Relaxed structures: P-62m NaO(0001) on Fm-3m HfO2(111)

2 cells of NaO(0001) on 6 of HfO2(111), with [11-20] along [1-21]; the film is strained by +1.1% and +1.1% in the plane and −0.4% along its normal. The learned potential PET-MAD placed the film on the substrate, for up to three pairs of terminations. DFT then relaxed up to 6 Å on each side of the interface, with the rest of the substrate held and the rest of the film rigid, and the same atoms of each slab alone.

The interface (42 Hf, 60 Na and 144 O atoms), relaxed in r2SCAN+rVV10:
246
Lattice="0 6.1702 0 -10.6871 0 0 0 0 57.6" pbc="T T F"
O -10.685 2.056 6.968
O -7.123 2.056 6.968
O -3.56 2.056 6.968
O -8.904 5.141 6.968
O -5.342 5.141 6.968
O -1.779 5.141 6.968
Hf -8.909 3.079 7.766
Hf -5.346 3.079 7.766
Hf -1.784 3.079 7.766
Hf -7.128 6.164 7.766
Hf -3.565 6.164 7.766
Hf -0.003 6.164 7.766
O -8.905 1.027 8.499
O -5.343 1.027 8.499
O -1.78 1.027 8.499
O -7.124 4.112 8.499
O -3.561 4.112 8.499
O 0.001 4.112 8.499
O -8.906 3.083 9.9
O -5.343 3.083 9.9
O -1.781 3.083 9.9
O -7.125 6.168 9.9
O -3.562 6.168 9.9
O 0 6.168 9.9
Hf -8.912 1.026 10.642
Hf -5.35 1.026 10.642
Hf -1.787 1.026 10.642
Hf -7.131 4.111 10.642
Hf -3.568 4.111 10.642
Hf -0.006 4.111 10.642
O -7.125 2.055 11.37
O -3.563 2.055 11.37
O 0 2.055 11.37
O -8.906 5.14 11.37
O -5.344 5.14 11.37
O -1.782 5.14 11.37
O -8.906 1.028 12.838
O -5.343 1.028 12.838
O -1.781 1.028 12.838
O -7.125 4.114 12.838
O -3.562 4.114 12.838
O 0 4.114 12.838
Hf -7.125 2.057 13.565
Hf -3.562 2.057 13.565
Hf 0 2.057 13.565
Hf -8.906 5.142 13.565
Hf -5.343 5.142 13.565
Hf -1.781 5.142 13.565
O -7.125 0 14.292
O -3.562 0 14.292
O 0 0 14.292
O -8.906 3.085 14.292
O -5.343 3.085 14.292
O -1.781 3.085 14.292
O -7.125 2.057 15.746
O -3.562 2.057 15.746
O 0 2.057 15.746
O -8.906 5.142 15.746
O -5.343 5.142 15.746
O -1.781 5.142 15.746
Hf -7.125 0 16.473
Hf -3.562 0 16.473
Hf 0 0 16.473
Hf -8.906 3.085 16.473
Hf -5.343 3.085 16.473
Hf -1.781 3.085 16.473
O -8.906 1.028 17.201
O -5.343 1.028 17.201
O -1.781 1.028 17.201
O -7.125 4.114 17.201
O -3.562 4.114 17.201
O 0 4.114 17.201
O -7.125 0 18.655
O -3.562 0 18.655
O 0 0 18.655
O -8.906 3.085 18.655
O -5.343 3.085 18.655
O -1.781 3.085 18.655
Hf -8.906 1.028 19.382
Hf -5.343 1.028 19.382
Hf -1.781 1.028 19.382
Hf -7.125 4.114 19.382
Hf -3.562 4.114 19.382
Hf 0 4.114 19.382
O -7.125 2.057 20.109
O -3.562 2.057 20.109
O 0 2.057 20.109
O -8.906 5.142 20.109
O -5.343 5.142 20.109
O -1.781 5.142 20.109
O -3.537 4.043 21.533
O -7.103 4.101 21.517
O -8.89 1.09 21.61
O -5.341 1.079 21.611
O -1.799 1.066 21.617
O -0.046 4.07 21.577
Hf -0.014 2.049 22.239
Hf -7.08 2.129 22.293
Hf -5.301 5.111 22.285
Hf -1.814 5.142 22.296
Hf -8.891 5.175 22.293
Hf -3.646 2.029 22.449
O -8.857 3.217 23.02
O -3.562 6.031 23.01
O -7.065 6.099 23.016
O -0.002 6.151 22.983
O -5.326 3.21 23.104
O -1.892 3.097 23.19
O -10.572 2.078 24.323
O -7.156 2.048 24.38
O -8.931 5.276 24.468
O -4.002 1.665 24.582
O -1.694 5.291 24.558
O -5.358 5.198 24.806
Hf -7.154 0.063 25.132
Hf -8.877 3.171 25.119
Hf -10.644 0.161 25.15
Hf -1.546 3.161 25.22
Hf -3.498 5.973 25.351
Hf -5.403 2.989 25.528
O -3.376 3.796 25.792
O -10.598 4.114 26.034
O -8.975 1.184 26.108
O -1.538 1.283 26.064
O -7.313 4.067 26.11
O -6.054 1.166 26.414
O -3.655 6.124 27.301
O -4.983 3.413 27.579
Na -3.102 2.115 27.658
Na -7.543 2.002 27.771
Na -5.884 5.465 27.815
O -3.898 0.18 28.708
O -5.924 3.266 28.721
O -7.603 0.248 29.326
O -1.829 2.971 29.344
Na -3.898 4.203 29.568
Na -5.538 1.343 29.964
Na -0.278 4.34 29.996
Na -2.266 0.942 30.127
Na -9.441 1.245 30.121
Na -7.33 4.26 30.108
O -7.477 0.241 30.844
O -2.17 3.236 30.803
O -0.375 0.133 31.335
O -9.28 3.271 31.301
O -3.921 0.231 31.513
O -5.724 3.294 31.515
Na -7.462 2.056 32.216
Na -0.586 2.324 32.175
Na -3.798 2.386 32.227
Na -2.212 5.089 32.195
Na -9.078 5.41 32.202
Na -5.814 5.444 32.213
O -9.299 3.249 32.843
O -0.37 0.151 32.872
O -3.911 0.222 33.046
O -5.738 3.294 33.055
O -7.498 0.187 33.65
O -2.155 3.272 33.65
Na -2.151 1.026 34.414
Na -9.438 1.316 34.414
Na -5.558 1.311 34.414
Na -7.495 4.112 34.414
Na -4.094 4.401 34.414
Na -0.215 4.396 34.414
O -7.497 0.188 35.178
O -2.154 3.273 35.178
O -3.934 0.189 35.834
O -0.371 0.188 35.834
O -9.278 3.274 35.834
O -5.715 3.273 35.834
Na -7.497 2.049 36.606
Na -3.768 2.34 36.607
Na -0.541 2.344 36.605
Na -2.153 5.134 36.606
Na -9.112 5.425 36.607
Na -5.884 5.429 36.605
O -3.936 0.188 37.378
O -0.373 0.189 37.378
O -9.279 3.272 37.378
O -5.716 3.274 37.378
O -7.498 0.187 38.034
O -2.155 3.272 38.034
Na -2.151 1.026 38.797
Na -9.438 1.316 38.797
Na -5.558 1.311 38.798
Na -7.495 4.112 38.797
Na -4.094 4.401 38.797
Na -0.215 4.396 38.798
O -7.497 0.188 39.561
O -2.154 3.273 39.561
O -3.934 0.189 40.217
O -0.371 0.188 40.217
O -9.278 3.274 40.217
O -5.715 3.273 40.217
Na -7.497 2.049 40.989
Na -3.768 2.34 40.99
Na -0.541 2.344 40.989
Na -2.153 5.134 40.989
Na -9.112 5.425 40.99
Na -5.884 5.429 40.989
O -3.936 0.188 41.761
O -0.373 0.189 41.762
O -9.279 3.272 41.761
O -5.716 3.274 41.762
O -7.498 0.187 42.417
O -2.155 3.272 42.417
Na -2.151 1.026 43.181
Na -9.438 1.316 43.181
Na -5.558 1.311 43.181
Na -7.495 4.112 43.181
Na -4.094 4.401 43.181
Na -0.215 4.396 43.181
O -7.497 0.188 43.945
O -2.154 3.273 43.945
O -9.253 3.288 44.518
O -0.376 0.216 44.618
O -3.987 0.174 44.659
O -5.696 3.224 44.7
Na -7.525 2.005 45.338
Na -9.113 5.442 45.336
Na -0.523 2.365 45.37
Na -2.168 5.225 45.437
Na -5.935 5.383 45.367
Na -3.694 2.303 45.455
O -9.273 3.274 46.048
O -4.024 0.173 46.195
O -0.336 0.25 46.153
O -5.727 3.213 46.235
O -7.515 0.094 46.79
O -2.132 3.367 46.849
Na -7.599 3.97 47.447
Na -4.167 4.43 47.434
Na -0.159 4.487 47.389
Na -5.647 1.247 47.482
Na -9.198 1.298 47.759
Na -1.458 1.401 47.985
O -2.499 3.355 48.333
O -7.144 5.988 48.252
O -10.008 3.14 48.932
O -0.044 0.003 49.136
O -8.527 2.884 49.256
Na -8.803 5.043 49.71
Na -1.135 4.282 49.86
Na -9.829 1.713 50.566
O -10.642 5.911 50.655

The strained slab of P-62m NaO(0001) alone (60 Na and 60 O atoms), relaxed in r2SCAN+rVV10:
120
Lattice="0 6.1702 0 -10.6871 0 0 0 0 38.4" pbc="T T F"
O -5.279 2.839 7.32
Na -4.476 4.812 7.41
Na -6.458 1.215 8.1
Na -3.451 1.965 8.263
O -3.141 5.966 8.713
O -5.383 3.111 8.834
O -4.612 0.09 9.039
O -7.786 0.306 9.664
O -1.815 2.913 9.744
Na -6.776 4.501 10.007
Na -3.844 4.382 10.205
Na -2.28 0.894 10.535
Na -0.311 4.337 10.494
Na -9.49 1.347 10.551
Na -5.525 1.405 10.573
O -7.48 0.272 11.158
O -2.165 3.189 11.207
O -0.387 0.134 11.763
O -9.372 3.258 11.806
O -5.684 3.337 11.842
O -3.942 0.203 11.946
Na -9.037 5.39 12.537
Na -7.509 2.141 12.558
Na -0.598 2.302 12.625
Na -3.77 2.374 12.645
Na -2.186 5.093 12.639
Na -5.874 5.46 12.62
O -0.351 0.141 13.298
O -9.33 3.262 13.342
O -5.722 3.31 13.378
O -3.909 0.211 13.476
O -7.496 0.196 14.05
O -2.152 3.281 14.05
Na -2.148 1.035 14.813
Na -9.435 1.324 14.813
Na -5.556 1.32 14.814
Na -7.492 4.12 14.813
Na -4.092 4.409 14.813
Na -0.212 4.405 14.814
O -7.495 0.197 15.577
O -2.151 3.282 15.577
O -3.932 0.197 16.233
O -0.369 0.197 16.233
O -9.275 3.283 16.233
O -5.713 3.282 16.233
Na -7.494 2.058 17.005
Na -3.766 2.349 17.006
Na -0.538 2.352 17.005
Na -2.151 5.143 17.005
Na -9.109 5.434 17.006
Na -5.882 5.437 17.005
O -3.933 0.196 17.777
O -0.37 0.197 17.778
O -9.277 3.281 17.777
O -5.714 3.283 17.778
O -7.496 0.196 18.433
O -2.152 3.281 18.433
Na -2.148 1.035 19.197
Na -9.435 1.324 19.197
Na -5.556 1.32 19.197
Na -7.492 4.12 19.197
Na -4.092 4.409 19.197
Na -0.212 4.405 19.197
O -7.495 0.197 19.961
O -2.151 3.282 19.961
O -3.932 0.197 20.617
O -0.369 0.197 20.617
O -9.275 3.283 20.617
O -5.713 3.282 20.617
Na -7.494 2.058 21.389
Na -3.766 2.349 21.39
Na -0.538 2.352 21.389
Na -2.151 5.143 21.389
Na -9.109 5.434 21.39
Na -5.882 5.437 21.389
O -3.933 0.196 22.161
O -0.37 0.197 22.162
O -9.277 3.281 22.161
O -5.714 3.283 22.162
O -7.496 0.196 22.817
O -2.152 3.281 22.817
Na -2.148 1.035 23.58
Na -9.435 1.324 23.581
Na -5.556 1.32 23.581
Na -7.492 4.12 23.58
Na -4.092 4.409 23.581
Na -0.212 4.405 23.581
O -7.495 0.197 24.345
O -2.151 3.282 24.345
O -9.25 3.297 24.917
O -0.374 0.225 25.018
O -3.985 0.182 25.059
O -5.693 3.233 25.099
Na -7.522 2.014 25.738
Na -9.111 5.45 25.735
Na -0.52 2.373 25.769
Na -2.165 5.234 25.837
Na -5.932 5.392 25.767
Na -3.691 2.311 25.855
O -9.271 3.283 26.447
O -4.022 0.182 26.595
O -0.334 0.259 26.553
O -5.724 3.221 26.635
O -7.513 0.102 27.189
O -2.129 3.375 27.248
Na -7.597 3.978 27.846
Na -4.164 4.439 27.833
Na -0.156 4.496 27.788
Na -5.645 1.256 27.882
Na -9.196 1.307 28.159
Na -1.456 1.409 28.385
O -2.496 3.363 28.733
O -7.141 5.997 28.651
O -10.006 3.148 29.331
O -0.041 0.012 29.536
O -8.525 2.892 29.656
Na -8.8 5.052 30.11
Na -1.133 4.29 30.26
Na -9.826 1.721 30.965
O -10.639 5.92 31.054
